Relaxed structures: GaAs0.1875Sb0.8125/AlAs on In0.375Al0.625As(001)

Each layer is strained to the substrate's lattice, and an alloy is one quasirandom cell.

Bulk GaAs0.1875Sb0.8125, strained in its (001) plane (GaAs0.1875Sb0.8125), relaxed in r2SCAN+rVV10:
{"group": "C2", "cell": {"a": 11.646, "b": 11.646, "c": 12.395, "beta": 90.0}, "sites": [["As", "2a", 0, 0.2446, 0], ["As", "4c", 0.0006, 0.0027, 0.7524], ["Ga", "4c", 0.115, 0.1248, 0.8755], ["Ga", "4c", 0.1191, 0.1195, 0.3679], ["Ga", "4c", 0.1193, 0.8811, 0.1321], ["Ga", "4c", 0.1202, 0.3674, 0.1158], ["Ga", "4c", 0.1203, 0.8819, 0.6337], ["Ga", "4c", 0.1255, 0.6257, 0.877], ["Ga", "4c", 0.126, 0.3743, 0.6227], ["Ga", "4c", 0.1268, 0.6252, 0.3754], ["Sb", "2a", 0, 0.7547, 0], ["Sb", "2b", 0, 0.2456, 0.5], ["Sb", "2b", 0, 0.7547, 0.5], ["Sb", "4c", 0.0006, 0.4975, 0.2479], ["Sb", "4c", 0.2454, 0.0003, 0.4999], ["Sb", "4c", 0.2464, 0.9993, 0.0004], ["Sb", "4c", 0.2482, 0.2502, 0.7518], ["Sb", "4c", 0.2482, 0.2502, 0.2477]]}

A superlattice of the two layers (24 Al, 29 As, 24 Ga and 19 Sb atoms), relaxed in r2SCAN:
96
Lattice="8.235 0 0 0 8.235 0 0 0 35.1357" pbc="T T T"
Ga 8.228 4.117 0.746
Ga 0.08 0.002 0.812
Ga 4.125 4.09 0.783
Ga 4.034 0.029 0.853
As 2.037 0.03 2.311
Sb 6.195 0.02 2.336
Sb 2.04 4.1 2.327
Sb 6.196 4.085 2.376
Ga 2.056 6.28 3.755
Ga 1.979 1.97 3.856
Ga 6.176 6.195 3.89
Ga 6.285 2.022 3.99
As 0.053 2.007 5.417
Sb 4.091 2.019 5.418
Sb 0.041 6.201 5.402
Sb 4.074 6.217 5.407
Ga 0.029 4.015 6.848
Ga 4.108 4.119 6.936
Ga 0.083 0.073 6.961
Ga 4.016 0.001 7.052
As 2.031 0.014 8.485
Sb 6.187 0.014 8.494
Sb 2.045 4.105 8.489
Sb 6.203 4.101 8.488
Ga 2.055 1.961 9.976
Ga 2.044 6.276 9.961
Ga 6.173 2.043 10.098
Ga 6.188 6.191 10.075
Sb 0.039 2.019 11.619
Sb 4.072 2.016 11.618
Sb 0.038 6.222 11.62
Sb 4.077 6.217 11.626
Ga 0.026 4.121 13.133
Ga 4.085 4.1 13.16
Ga 0.089 0.003 13.271
Ga 4.019 0.019 13.294
Sb 6.191 4.092 14.711
As 2.037 0.031 14.771
Sb 6.188 0.019 14.768
Sb 2.038 4.108 14.756
Ga 2.054 6.279 16.207
Ga 1.97 1.982 16.302
Ga 6.173 6.16 16.28
Ga 6.28 2.066 16.373
As 0.023 2.044 17.842
Sb 4.107 2.046 17.825
Sb 0.017 6.188 17.822
Sb 4.095 6.191 17.828
Al 8.233 0.093 19.35
Al 0.023 4.021 19.324
Al 4.094 4.113 19.422
Al 4.122 0.007 19.45
As 6.201 4.1 20.738
As 2.034 0.018 20.778
As 6.203 0.019 20.78
As 2.033 4.098 20.781
Al 2.035 6.176 22.138
Al 6.201 6.169 22.126
Al 2.055 2.057 22.174
Al 6.18 2.068 22.161
As 4.121 2.061 23.534
As 8.232 2.062 23.545
As 4.121 6.174 23.492
As 8.233 6.174 23.537
Al 0 4.119 24.916
Al 4.118 4.126 24.898
Al 4.12 8.227 24.895
Al 8.233 8.234 24.913
As 2.063 4.121 26.283
As 6.172 4.121 26.283
As 2.063 8.232 26.283
As 6.172 8.232 26.283
Al 2.061 2.061 27.661
Al 6.174 2.059 27.658
Al 2.06 6.174 27.665
Al 6.175 6.176 27.662
As 4.12 2.062 29.039
As 8.233 2.062 29.039
As 4.12 6.173 29.039
As 8.233 6.173 29.038
Al 4.117 -0.001 30.409
Al 4.126 4.119 30.422
Al 8.228 4.121 30.426
Al 0.001 8.232 30.413
As 2.063 4.122 31.786
As 6.173 4.122 31.825
As 2.062 8.23 31.786
As 6.173 8.231 31.785
Al 2.059 2.06 33.149
Al 6.175 2.037 33.176
Al 2.07 6.174 33.169
Al 6.167 6.198 33.195
As 0.013 2.043 34.526
As 4.103 2.041 34.532
As 0.015 6.193 34.533
As 4.105 6.193 34.583
